Relaxed surfaces of BeCdSn2As4 (I-4)

Miller indices refer to the conventional cell with roughly a = 5.8 Å, c = 11.7 Å. A slab's termination, or an adsorbate's site, needn't be the most stable one. Unless it was free, the lattice is the bulk crystal's, which may come from another functional.

A (100) slab with CO added as an adsorbate (12 As, 3 Be, 1 C, 3 Cd, 1 O and 6 Sn atoms), relaxed in RPBE with the first 14 atoms held:
26
Lattice="5.9572 0 0 0 12.0273 0 0 0 23.6366" pbc="T T F"
As 5.133 1.962 6.364
As 0.646 3.829 6.615
Sn 3.362 8.559 7.184
Cd 3.019 2.986 7.524
Sn 5.661 6.259 7.694
Be 5.605 0.41 7.97
As 4.541 10.591 8.739
As 1.375 1.356 9.024
As 1.774 7.396 9.123
As 4.197 4.675 9.301
Sn 0 3.097 10.568
Be 2.979 6.084 10.568
Cd 0 9.047 10.568
Sn 2.979 11.851 10.568
As 1.714 4.735 11.812
As 4.161 7.42 11.997
As 4.551 1.38 12.125
As 1.418 10.596 12.385
Be 0.106 0.225 13.354
Sn 0.273 6.316 13.43
Cd 3.018 3.145 13.542
Sn 2.534 8.533 13.929
As 0.822 2.155 14.631
As 5.284 3.973 14.697
C 5.316 11.535 14.739
O 4.897 11.105 15.719

A (100) slab (12 As, 3 Be, 3 Cd and 6 Sn atoms), relaxed in RPBE with the first 14 atoms held:
24
Lattice="5.9572 0 0 0 12.0273 0 0 0 23.6366" pbc="T T F"
As 5.133 1.962 6.364
As 0.646 3.829 6.615
Sn 3.362 8.559 7.184
Cd 3.019 2.986 7.524
Sn 5.661 6.259 7.694
Be 5.605 0.41 7.97
As 4.541 10.591 8.739
As 1.375 1.356 9.024
As 1.774 7.396 9.123
As 4.197 4.675 9.301
Sn 0 3.097 10.568
Be 2.979 6.084 10.568
Cd 0 9.047 10.568
Sn 2.979 11.851 10.568
As 1.757 4.678 11.835
As 4.181 7.399 12.013
As 4.581 1.358 12.113
As 1.414 10.595 12.398
Be 0.353 0.416 13.169
Sn 0.291 6.257 13.444
Cd 2.933 2.986 13.606
Sn 2.591 8.56 13.949
As 5.303 3.831 14.519
As 0.822 1.969 14.775
